Relaxed structures: Pm-3m ZrIr3(100) on Pnma Nb2C(011)

4 cells of ZrIr3(100) on 1 of Nb2C(011), with [011] along [01-1]; the film is strained by +4.9% and −1.8% in the plane and −1.1% along its normal. The learned potential PET-MAD placed the film on the substrate, for up to three pairs of terminations. DFT then relaxed up to 6 Å on each side of the interface, with the rest of the substrate held and the rest of the film rigid, and the same atoms of each slab alone.

The interface (20 C, 36 Ir, 40 Nb and 12 Zr atoms), relaxed in r2SCAN+rVV10:
108
Lattice="5.8461 0 0 0 10.9507 0 0 0 38.4" pbc="T T F"
Nb 1.001 7.759 7.455
Nb 3.924 8.674 7.465
C 2.042 9.648 7.747
C 4.963 6.779 7.751
Nb 2.975 0.429 8.527
Nb 0.053 5.047 8.527
Nb 3.09 5.984 8.483
Nb 0.167 10.441 8.48
C 1.152 1.384 8.994
C 4.077 4.091 8.992
Nb 5.096 2.235 9.638
Nb 2.173 3.241 9.64
Nb 5.153 7.744 9.835
Nb 2.226 8.677 9.835
C 3.253 6.803 10.434
C 0.329 9.624 10.433
Nb 1.347 5.962 11.013
Nb 4.269 10.463 11.01
Nb 1.344 0.493 11.071
Nb 4.267 4.978 11.071
C 5.284 1.365 11.636
C 2.362 4.107 11.636
Nb 3.391 2.228 12.273
Nb 0.469 3.245 12.275
Nb 3.496 7.718 12.383
Nb 0.57 8.706 12.381
C 1.605 6.836 13.011
C 4.528 9.59 13.011
Nb 5.524 0.504 13.63
Nb 2.601 4.972 13.63
Nb 5.554 5.979 13.648
Nb 2.631 10.447 13.648
C 3.627 1.361 14.268
C 0.704 4.114 14.268
Nb 1.731 2.218 14.867
Nb 4.655 3.258 14.871
Nb 1.822 7.713 15.004
Nb 4.747 8.715 15.004
C 5.776 6.863 15.655
C 2.852 9.566 15.655
Nb 3.873 5.999 16.229
Nb 0.942 10.427 16.237
Nb 3.851 0.463 16.267
Nb 0.926 5.017 16.275
C 1.982 1.294 16.853
C 4.908 4.187 16.867
Nb 0.073 2.219 17.328
Nb 2.998 3.253 17.337
Nb 0.095 7.745 17.692
Nb 3.027 8.69 17.69
C 3.997 6.894 18.263
C 1.086 9.523 18.284
Nb 2.112 0.328 18.9
Nb 5.048 5.167 18.931
Nb 2.154 6.012 18.966
Nb 5.076 10.407 18.991
C 0.268 1.269 19.276
C 3.197 4.224 19.278
Nb 4.377 2.417 19.675
Nb 1.44 3.073 19.667
Ir 0.451 6.834 21.047
Ir 3.395 9.563 21.036
Ir 0.245 9.452 21.245
Ir 0.298 1.241 21.328
Ir 3.003 1.256 21.329
Ir 0.115 4.223 21.341
Ir 3.2 4.225 21.341
Ir 3.121 6.951 21.265
Ir 4.597 2.744 23.187
Zr 1.672 2.756 23.245
Ir 1.698 5.532 23.172
Zr 1.759 8.231 23.233
Ir 4.667 8.22 23.175
Ir 1.664 10.911 23.23
Zr 4.608 10.895 23.238
Zr 4.614 5.565 23.278
Ir 0.221 1.369 25.162
Ir 3.156 1.372 25.16
Ir 0.231 4.119 25.153
Ir 3.157 4.119 25.16
Ir 0.259 6.864 25.17
Ir 3.151 6.856 25.178
Ir 0.248 9.58 25.181
Ir 3.171 9.574 25.178
Ir 1.703 0.004 27.129
Zr 4.62 0.005 27.083
Zr 1.697 2.743 27.083
Ir 4.626 2.741 27.129
Ir 1.703 5.479 27.129
Zr 4.62 5.48 27.083
Zr 1.697 8.218 27.083
Ir 4.626 8.216 27.129
Ir 0.238 1.37 29.085
Ir 3.168 1.371 29.085
Ir 0.244 4.108 29.085
Ir 3.162 4.108 29.085
Ir 0.238 6.846 29.085
Ir 3.168 6.846 29.085
Ir 0.244 9.584 29.085
Ir 3.162 9.583 29.085
Ir 1.703 0.001 30.942
Ir 4.626 2.738 30.942
Ir 1.703 5.476 30.942
Ir 4.626 8.214 30.942
Zr 4.626 0.005 30.991
Zr 1.703 2.743 30.991
Zr 4.626 5.481 30.991
Zr 1.703 8.218 30.991

The strained slab of Pm-3m ZrIr3(100) alone (36 Ir and 12 Zr atoms), relaxed in r2SCAN+rVV10:
48
Lattice="5.8461 0 0 0 10.9507 0 0 0 23.04" pbc="T T F"
Ir 0.243 1.391 6.695
Ir 3.166 1.392 6.695
Ir 0.243 4.129 6.695
Ir 3.166 4.129 6.695
Ir 0.243 6.867 6.695
Ir 3.166 6.867 6.695
Ir 0.243 9.604 6.695
Ir 3.166 9.604 6.695
Zr 4.627 0.023 8.543
Zr 1.704 2.76 8.543
Zr 4.627 5.498 8.543
Zr 1.704 8.236 8.543
Ir 1.705 0.023 8.55
Ir 4.628 2.76 8.55
Ir 1.705 5.498 8.55
Ir 4.628 8.236 8.55
Ir 0.243 1.391 10.504
Ir 3.166 1.392 10.504
Ir 0.243 4.129 10.504
Ir 3.166 4.129 10.504
Ir 0.243 6.866 10.504
Ir 3.166 6.867 10.504
Ir 0.243 9.605 10.504
Ir 3.166 9.604 10.504
Zr 4.625 0.024 12.414
Zr 1.701 2.761 12.414
Zr 4.625 5.499 12.414
Zr 1.701 8.237 12.414
Ir 1.707 0.022 12.46
Ir 4.63 2.76 12.46
Ir 1.707 5.497 12.46
Ir 4.63 8.235 12.46
Ir 0.242 1.389 14.416
Ir 3.172 1.389 14.416
Ir 0.249 4.127 14.416
Ir 3.166 4.127 14.416
Ir 0.242 6.864 14.416
Ir 3.172 6.865 14.416
Ir 0.249 9.602 14.416
Ir 3.166 9.602 14.416
Ir 1.707 0.019 16.273
Zr 4.63 0.024 16.322
Zr 1.707 2.762 16.322
Ir 4.63 2.757 16.273
Ir 1.707 5.495 16.273
Zr 4.63 5.499 16.322
Zr 1.707 8.237 16.322
Ir 4.63 8.232 16.273

The interface (20 C, 36 Ir, 40 Nb and 12 Zr atoms), relaxed in r2SCAN+rVV10:
108
Lattice="5.8461 0 0 0 10.9507 0 0 0 38.4" pbc="T T F"
Nb 1.001 7.759 7.354
Nb 3.924 8.674 7.364
C 4.963 6.779 7.649
C 2.042 9.648 7.646
Nb 2.975 0.429 8.425
Nb 0.053 5.047 8.426
Nb 3.09 5.984 8.382
Nb 0.167 10.441 8.379
C 1.152 1.384 8.893
C 4.077 4.091 8.891
Nb 5.096 2.235 9.537
Nb 2.173 3.241 9.539
Nb 5.153 7.744 9.734
Nb 2.226 8.677 9.734
C 3.253 6.803 10.332
C 0.329 9.624 10.332
Nb 1.347 5.962 10.912
Nb 4.269 10.463 10.909
Nb 1.344 0.493 10.97
Nb 4.267 4.978 10.97
C 5.284 1.365 11.534
C 2.362 4.107 11.535
Nb 3.391 2.228 12.171
Nb 0.469 3.245 12.174
Nb 3.496 7.718 12.281
Nb 0.57 8.706 12.279
C 1.605 6.836 12.909
C 4.528 9.59 12.909
Nb 5.524 0.504 13.529
Nb 2.601 4.972 13.529
Nb 5.554 5.979 13.547
Nb 2.631 10.447 13.547
C 3.627 1.361 14.167
C 0.704 4.114 14.167
Nb 1.726 2.212 14.757
Nb 4.649 3.263 14.757
Nb 1.833 7.711 14.901
Nb 4.756 8.716 14.901
C 5.779 6.859 15.553
C 2.856 9.567 15.553
Nb 3.87 6.008 16.133
Nb 0.947 10.418 16.133
Nb 3.849 0.478 16.169
Nb 0.926 4.997 16.169
C 1.948 1.31 16.744
C 4.871 4.165 16.744
Nb 0.025 2.191 17.23
Nb 2.948 3.284 17.23
Nb 0.129 7.732 17.585
Nb 3.052 8.693 17.585
C 4.068 6.886 18.169
C 1.145 9.54 18.169
Nb 2.069 0.424 18.772
Nb 4.992 5.051 18.771
Nb 2.244 6.078 18.997
Nb 5.167 10.348 18.996
C 0.219 1.313 19.236
C 3.142 4.162 19.236
Nb 4.185 2.28 19.517
Nb 1.262 3.194 19.517
Ir 2.873 6.849 21.446
Zr 0.014 6.884 21.358
Zr 2.938 9.541 21.358
Ir 5.796 9.576 21.445
Ir 2.988 1.369 21.494
Ir 0.065 4.106 21.494
Zr 0.14 1.264 21.579
Zr 3.064 4.211 21.579
Ir 1.472 8.211 23.347
Ir 4.396 8.214 23.347
Ir 1.537 2.738 23.393
Ir 4.46 2.737 23.393
Ir 1.458 5.492 23.37
Ir 4.447 5.524 23.401
Ir 1.524 10.901 23.401
Ir 4.381 10.933 23.37
Zr 0.044 1.369 25.337
Zr 2.966 4.107 25.337
Zr 0.044 6.859 25.349
Zr 2.967 9.566 25.349
Ir 2.971 1.357 25.359
Ir 0.047 4.117 25.359
Ir 2.959 6.847 25.353
Ir 0.036 9.578 25.353
Ir 1.502 0 27.28
Ir 4.429 0 27.28
Ir 1.506 2.737 27.28
Ir 4.425 2.737 27.28
Ir 1.502 5.475 27.28
Ir 4.429 5.475 27.28
Ir 1.506 8.213 27.28
Ir 4.425 8.213 27.28
Zr 0.046 1.371 29.22
Zr 2.969 4.109 29.22
Zr 0.046 6.846 29.22
Zr 2.969 9.584 29.22
Ir 2.966 1.369 29.264
Ir 0.043 4.106 29.264
Ir 2.966 6.844 29.264
Ir 0.043 9.582 29.264
Ir 4.431 0.001 31.062
Ir 1.508 2.738 31.062
Ir 4.428 2.735 31.064
Ir 1.505 5.472 31.064
Ir 4.431 5.476 31.062
Ir 1.508 8.213 31.062
Ir 4.428 8.21 31.064
Ir 1.505 10.948 31.064

The strained slab of Pm-3m ZrIr3(100) alone (36 Ir and 12 Zr atoms), relaxed in r2SCAN+rVV10:
48
Lattice="5.8461 0 0 0 10.9507 0 0 0 23.04" pbc="T T F"
Zr 0.025 1.37 6.754
Ir 2.947 1.369 6.809
Ir 0.024 4.106 6.809
Zr 2.948 4.107 6.754
Zr 0.024 6.845 6.754
Ir 2.947 6.844 6.809
Ir 0.024 9.582 6.809
Zr 2.947 9.583 6.754
Ir 1.486 0 8.638
Ir 4.409 0 8.638
Ir 1.486 2.738 8.638
Ir 4.409 2.738 8.638
Ir 1.486 5.476 8.638
Ir 4.409 5.475 8.638
Ir 1.486 8.213 8.638
Ir 4.409 8.213 8.638
Zr 0.024 1.369 10.611
Ir 2.948 1.369 10.608
Ir 0.025 4.106 10.608
Zr 2.947 4.107 10.611
Zr 0.024 6.845 10.611
Ir 2.948 6.844 10.608
Ir 0.025 9.582 10.608
Zr 2.947 9.582 10.611
Ir 1.484 0 12.537
Ir 4.411 0 12.538
Ir 1.488 2.738 12.538
Ir 4.407 2.738 12.537
Ir 1.484 5.476 12.537
Ir 4.411 5.476 12.538
Ir 1.488 8.213 12.538
Ir 4.407 8.213 12.537
Zr 0.027 1.371 14.477
Ir 2.948 1.369 14.521
Ir 0.025 4.107 14.521
Zr 2.95 4.109 14.477
Zr 0.027 6.847 14.477
Ir 2.948 6.845 14.521
Ir 0.025 9.582 14.521
Zr 2.95 9.584 14.477
Ir 4.413 0.001 16.32
Ir 1.49 2.739 16.32
Ir 4.409 2.735 16.321
Ir 1.486 5.473 16.321
Ir 4.413 5.476 16.32
Ir 1.49 8.214 16.32
Ir 4.409 8.21 16.321
Ir 1.486 10.948 16.321
